Relaxed structures: Fm-3m Ir(100) on Pm-3m ZrIr3(100)

2 cells of Ir(100) on 1 of ZrIr3(100), with [010] along [010]; the film is strained by +2.9% and +2.9% in the plane and −2.0% along its normal. The learned potential PET-MAD placed the film on the substrate, for up to three pairs of terminations. DFT then relaxed up to 6 Å on each side of the interface, with the rest of the substrate held and the rest of the film rigid, and the same atoms of each slab alone.

The interface (23 Ir and 3 Zr atoms), relaxed in r2SCAN+rVV10:
26
Lattice="3.9427 0 0 0 3.9427 0 0 0 36" pbc="T T F"
Zr 0.004 3.942 6.542
Ir 1.975 1.968 6.592
Ir 1.973 0 8.484
Ir 0.003 1.969 8.484
Zr 3.941 0.001 10.501
Ir 1.971 1.971 10.459
Ir 1.971 0 12.447
Ir 3.942 1.971 12.447
Zr 3.942 0 14.369
Ir 1.971 1.971 14.445
Ir 1.971 0 16.429
Ir 0 1.971 16.429
Ir 0 0 18.301
Ir 1.971 1.972 18.278
Ir 1.971 0 20.149
Ir 0 1.971 20.149
Ir 0 0 22.038
Ir 1.971 1.972 22.04
Ir 1.972 0 23.899
Ir 0 1.971 23.899
Ir 0 0 25.791
Ir 1.972 1.972 25.791
Ir 0.002 1.97 27.684
Ir 1.973 3.941 27.684
Ir 1.976 1.97 29.447
Ir 0.004 3.941 29.447

The slab of Pm-3m ZrIr3(100) alone (9 Ir and 3 Zr atoms), relaxed in r2SCAN+rVV10:
12
Lattice="3.9427 0 0 0 3.9427 0 0 0 23.04" pbc="T T F"
Ir 1.975 1.968 6.701
Zr 0.004 3.942 6.651
Ir 1.973 0 8.593
Ir 0.003 1.969 8.593
Zr 3.941 0.001 10.61
Ir 1.971 1.971 10.568
Ir 1.97 0 12.54
Ir 3.942 1.971 12.54
Zr 3.941 0 14.514
Ir 1.971 1.971 14.542
Ir 1.97 0 16.423
Ir 0 1.971 16.422

The strained slab of Fm-3m Ir(100) alone (14 Ir atoms), relaxed in r2SCAN+rVV10:
14
Lattice="3.9427 0 0 0 3.9427 0 0 0 25.6" pbc="T T F"
Ir 0.005 0.002 7.277
Ir 1.976 1.973 7.277
Ir 1.976 0.001 9.028
Ir 0.005 1.973 9.027
Ir 0.005 0.002 10.949
Ir 1.977 1.973 10.949
Ir 1.976 0.001 12.799
Ir 0.005 1.973 12.799
Ir 0.005 0.001 14.691
Ir 1.976 1.973 14.691
Ir 1.978 0 16.584
Ir 0.006 1.971 16.584
Ir 1.98 1.971 18.346
Ir 0.009 3.942 18.346

The interface (23 Ir and 3 Zr atoms), relaxed in r2SCAN+rVV10:
26
Lattice="3.9427 0 0 0 3.9427 0 0 0 36" pbc="T T F"
Ir 0.003 1.973 6.543
Ir 1.976 3.937 6.543
Zr 0.003 0.002 8.425
Ir 1.973 1.97 8.386
Ir 0.002 1.971 10.385
Ir 1.973 3.941 10.386
Ir 1.973 1.97 12.343
Zr 0.001 3.942 12.348
Ir 0.001 1.971 14.325
Ir 1.973 3.942 14.325
Zr 0.001 0 16.244
Ir 1.973 1.971 16.294
Ir 1.973 0 18.28
Ir 0.001 1.971 18.279
Ir 1.973 1.972 20.119
Ir 0.001 0 20.178
Ir 1.973 0 22.009
Ir 0.002 1.971 22.009
Ir 0.001 0 23.882
Ir 1.973 1.971 23.882
Ir 1.973 0 25.774
Ir 0.001 1.972 25.774
Ir 1.974 1.97 27.667
Ir 0.003 3.941 27.667
Ir 0.006 1.97 29.43
Ir 1.977 3.941 29.43

The slab of Pm-3m ZrIr3(100) alone (9 Ir and 3 Zr atoms), relaxed in r2SCAN+rVV10:
12
Lattice="3.9427 0 0 0 3.9427 0 0 0 23.04" pbc="T T F"
Ir 0.003 1.973 6.65
Ir 1.976 3.937 6.65
Zr 0.003 0.002 8.533
Ir 1.973 1.97 8.493
Ir 0.002 1.971 10.493
Ir 1.973 3.941 10.493
Ir 1.973 1.97 12.447
Zr 0.002 3.942 12.441
Ir 0.002 1.97 14.44
Ir 1.973 3.941 14.44
Ir 1.974 1.97 16.307
Zr 0 3.942 16.336
